Relaxed structures from a DFT study of Si at the Σ5 (310)[001] symmetric tilt grain boundary in fcc Rh

They can include metastable forms and reference structures, such as a clean host or a free molecule. Learned potentials proposed many of the starting structures, and made any amorphous part.

A slab (Rh152Si), relaxed in r2SCAN with the first 24 atoms held:
153
Lattice="7.6012 6.0093 0 -7.6012 6.0093 0 0 0 35.29" pbc="T T F"
Rh -1.902 2.07 15.888
Rh 1.899 2.069 15.888
Rh -1.902 8.079 15.888
Rh 1.899 8.079 15.888
Rh -3.802 3.863 16.633
Rh -0.002 3.863 16.633
Rh 3.799 3.863 16.633
Rh -0.002 9.872 16.633
Rh -5.702 5.768 17.058
Rh -1.902 5.768 17.058
Rh 1.899 5.768 17.058
Rh 5.699 5.768 17.058
Rh -1.902 2.848 18.229
Rh 1.899 2.848 18.229
Rh -1.902 8.857 18.229
Rh 1.899 8.857 18.229
Rh -0.002 0.94 18.611
Rh -3.802 6.949 18.611
Rh -0.002 6.949 18.611
Rh 3.799 6.949 18.611
Rh -5.702 5.164 19.42
Rh -1.902 5.164 19.42
Rh 1.899 5.164 19.42
Rh 5.699 5.164 19.42
Si 1.894 5.418 5.777
Rh 1.894 3.197 6.437
Rh -1.934 3.281 6.486
Rh -1.877 9.29 6.487
Rh 1.895 9.352 6.485
Rh -0.064 5.062 6.969
Rh 3.853 5.062 6.968
Rh -3.8 5.06 7.052
Rh -0.011 11.069 7.052
Rh 1.896 6.942 7.503
Rh -5.707 6.832 7.595
Rh -1.918 6.872 7.58
Rh 5.708 6.872 7.58
Rh -0.014 2.647 8.11
Rh -3.799 8.657 8.11
Rh -0.005 8.67 8.132
Rh 3.795 8.67 8.132
Rh 1.895 4.497 8.714
Rh -1.92 4.485 8.777
Rh -1.892 10.495 8.777
Rh 1.895 10.491 8.78
Rh -0.005 0.302 9.371
Rh -3.805 6.311 9.371
Rh -0.003 6.309 9.351
Rh 3.795 6.31 9.351
Rh -1.909 2.075 9.949
Rh 1.897 2.085 9.936
Rh -1.899 8.084 9.948
Rh 1.897 8.084 9.966
Rh 0.002 3.884 10.536
Rh 3.791 3.884 10.537
Rh -3.813 3.882 10.572
Rh 0.004 9.891 10.571
Rh -5.705 5.683 11.148
Rh -1.897 5.672 11.141
Rh 1.896 5.67 11.118
Rh 5.692 5.673 11.141
Rh -0.004 1.475 11.761
Rh -3.803 7.484 11.761
Rh -0.003 7.479 11.763
Rh 3.796 7.479 11.763
Rh -1.898 3.265 12.36
Rh 1.898 3.264 12.358
Rh -1.908 9.274 12.359
Rh 1.898 9.281 12.371
Rh 0 5.066 12.947
Rh 3.794 5.066 12.947
Rh -3.799 5.072 12.953
Rh -0.008 11.082 12.954
Rh -5.704 6.87 13.545
Rh -1.903 6.869 13.543
Rh 1.896 6.866 13.535
Rh 5.697 6.869 13.543
Rh -0.002 2.663 14.162
Rh -3.805 8.672 14.162
Rh -0.004 8.671 14.16
Rh 3.799 8.671 14.16
Rh -1.901 4.474 14.78
Rh 1.899 4.475 14.777
Rh -1.903 10.483 14.779
Rh 1.899 10.484 14.777
Rh -0.001 0.263 15.373
Rh -3.802 6.272 15.373
Rh -0.001 6.271 15.37
Rh 3.799 6.271 15.37
Rh -3.802 3.355 19.917
Rh -0.001 3.355 19.917
Rh 3.8 3.355 19.917
Rh -0.001 9.364 19.917
Rh -1.902 1.558 20.498
Rh 1.899 1.558 20.497
Rh -1.902 7.568 20.498
Rh 1.899 7.568 20.497
Rh -3.803 5.757 21.127
Rh -0.003 5.757 21.127
Rh 3.798 5.757 21.127
Rh -0.003 11.767 21.127
Rh -1.904 3.952 21.748
Rh 1.897 3.951 21.748
Rh -1.904 9.961 21.748
Rh 1.897 9.961 21.748
Rh -0.003 2.15 22.333
Rh -3.803 8.159 22.334
Rh -0.003 8.159 22.333
Rh 3.798 8.159 22.334
Rh -5.703 6.359 22.925
Rh -1.903 6.359 22.926
Rh 1.898 6.359 22.925
Rh 5.699 6.359 22.925
Rh -3.804 4.565 23.527
Rh -0.003 4.565 23.527
Rh 3.797 4.565 23.527
Rh -0.003 10.574 23.527
Rh -1.903 2.757 24.146
Rh 1.897 2.757 24.146
Rh -1.903 8.766 24.146
Rh 1.897 8.766 24.146
Rh -0.004 0.966 24.731
Rh -3.805 6.975 24.732
Rh -0.004 6.975 24.732
Rh 3.797 6.975 24.732
Rh -5.705 5.17 25.341
Rh -1.904 5.17 25.341
Rh 1.897 5.17 25.341
Rh 5.697 5.17 25.341
Rh -3.805 3.395 25.922
Rh -0.004 3.395 25.922
Rh 3.797 3.395 25.922
Rh -0.004 9.404 25.922
Rh -1.906 1.577 26.529
Rh 1.895 1.577 26.529
Rh -1.905 7.586 26.529
Rh 1.895 7.586 26.529
Rh -3.806 5.745 27.168
Rh -0.005 5.745 27.168
Rh 3.795 5.745 27.168
Rh -0.005 11.754 27.168
Rh -1.905 3.953 27.714
Rh 1.896 3.954 27.714
Rh -1.905 9.963 27.714
Rh 1.896 9.963 27.714
Rh -0.005 2.141 28.245
Rh -3.806 8.15 28.245
Rh -0.005 8.15 28.245
Rh 3.796 8.15 28.245
Rh -5.706 6.385 28.794
Rh -1.905 6.385 28.794
Rh 1.895 6.385 28.794
Rh 5.696 6.385 28.794

A slab (Rh151Si), relaxed in r2SCAN with the first 24 atoms held:
152
Lattice="7.6012 6.0093 0 -7.6012 6.0093 0 0 0 35.29" pbc="T T F"
Rh -1.902 2.07 15.888
Rh 1.899 2.069 15.888
Rh -1.902 8.079 15.888
Rh 1.899 8.079 15.888
Rh -3.802 3.863 16.633
Rh -0.002 3.863 16.633
Rh 3.799 3.863 16.633
Rh -0.002 9.872 16.633
Rh -5.702 5.768 17.058
Rh -1.902 5.768 17.058
Rh 1.899 5.768 17.058
Rh 5.699 5.768 17.058
Rh -1.902 2.848 18.229
Rh 1.899 2.848 18.229
Rh -1.902 8.857 18.229
Rh 1.899 8.857 18.229
Rh -0.002 0.94 18.611
Rh -3.802 6.949 18.611
Rh -0.002 6.949 18.611
Rh 3.799 6.949 18.611
Rh -5.702 5.164 19.42
Rh -1.902 5.164 19.42
Rh 1.899 5.164 19.42
Rh 5.699 5.164 19.42
Rh -1.906 3.29 6.494
Rh 1.895 3.29 6.495
Rh -1.905 9.299 6.495
Rh 1.895 9.299 6.494
Rh -3.805 5.055 7.043
Rh -0.005 5.055 7.043
Rh 3.796 5.055 7.043
Rh -0.005 11.065 7.043
Rh -5.705 6.868 7.573
Rh -1.905 6.868 7.573
Rh 1.896 6.868 7.573
Rh 5.697 6.868 7.573
Rh -0.006 2.65 8.119
Rh -3.806 8.66 8.119
Rh -0.005 8.66 8.119
Rh 3.795 8.659 8.12
Rh -1.906 4.492 8.759
Rh 1.895 4.492 8.759
Rh -1.906 10.502 8.759
Rh 1.895 10.502 8.759
Rh -0.004 0.301 9.365
Rh -3.804 6.31 9.365
Rh -0.004 6.31 9.365
Rh 3.797 6.31 9.365
Rh -1.904 2.076 9.947
Rh 1.897 2.076 9.946
Rh -1.904 8.085 9.947
Rh 1.897 8.085 9.946
Rh -3.804 3.881 10.556
Rh -0.004 3.881 10.556
Rh 3.797 3.881 10.556
Rh -0.004 9.89 10.556
Rh -5.704 5.673 11.141
Rh -1.903 5.673 11.141
Rh 1.897 5.673 11.141
Rh 5.698 5.673 11.141
Rh -0.003 1.471 11.762
Rh -3.804 7.48 11.762
Rh -0.003 7.48 11.762
Rh 3.797 7.48 11.762
Rh -1.903 3.263 12.361
Rh 1.898 3.263 12.361
Rh -1.903 9.273 12.361
Rh 1.898 9.272 12.361
Rh -3.803 5.067 12.951
Rh -0.003 5.067 12.951
Rh 3.798 5.067 12.951
Rh -0.003 11.077 12.951
Rh -5.704 6.868 13.543
Rh -1.904 6.868 13.543
Rh 1.897 6.868 13.543
Rh 5.698 6.868 13.543
Rh -0.003 2.662 14.162
Rh -3.804 8.671 14.162
Rh -0.003 8.671 14.162
Rh 3.798 8.671 14.162
Rh -1.902 4.473 14.779
Rh 1.898 4.473 14.779
Rh -1.902 10.483 14.78
Rh 1.899 10.482 14.779
Rh -0.001 0.261 15.372
Rh -3.802 6.27 15.371
Rh -0.001 6.271 15.372
Rh 3.799 6.27 15.371
Rh -3.801 3.356 19.916
Rh -0.002 3.356 19.916
Rh 3.8 3.355 19.918
Rh -0.002 9.364 19.918
Rh -1.901 1.561 20.5
Rh 1.898 1.557 20.496
Rh -1.902 7.567 20.497
Rh 1.9 7.566 20.496
Rh -3.805 5.755 21.128
Rh -0.002 5.756 21.128
Rh 3.798 5.759 21.125
Rh -0.003 11.768 21.125
Rh -1.905 3.948 21.75
Rh 1.899 3.952 21.746
Rh -1.904 9.961 21.749
Rh 1.894 9.96 21.747
Rh 0.004 2.152 22.338
Rh -3.806 8.158 22.334
Rh -0.001 8.159 22.334
Rh 3.791 8.161 22.339
Rh -5.706 6.353 22.928
Rh -1.903 6.357 22.925
Rh 1.901 6.353 22.927
Rh 5.698 6.374 22.902
Rh -3.801 4.56 23.526
Rh -0.006 4.56 23.525
Rh 3.8 4.567 23.529
Rh -0.008 10.576 23.53
Rh 1.887 2.753 24.137
Rh -1.904 8.76 24.141
Rh 1.906 8.761 24.137
Rh -1.905 2.757 24.158
Rh -0.004 0.963 24.736
Rh -3.81 6.969 24.726
Rh 0.001 6.97 24.726
Rh 3.796 6.972 24.738
Rh -5.699 5.169 25.339
Rh -1.903 5.166 25.343
Rh 1.89 5.17 25.339
Rh 5.697 5.155 25.332
Rh -3.803 3.384 25.932
Rh -0.006 3.386 25.931
Rh 3.803 3.39 25.921
Rh -0.013 9.401 25.925
Rh 1.916 1.589 26.539
Rh -1.905 7.579 26.515
Rh 1.873 7.598 26.541
Rh -1.904 1.554 26.558
Rh 3.784 5.727 27.149
Rh 0.007 11.738 27.149
Rh -3.806 5.755 27.171
Rh -0.005 5.754 27.169
Si -1.908 10.008 27.616
Rh -1.905 3.937 27.715
Rh 1.889 3.959 27.711
Rh 1.903 9.969 27.711
Rh 3.787 8.114 28.25
Rh 0.005 2.106 28.25
Rh -3.746 8.212 28.254
Rh -0.063 8.21 28.255
Rh 5.697 6.154 28.769
Rh -5.693 6.39 28.799
Rh -1.905 6.363 28.778
Rh 1.884 6.389 28.8
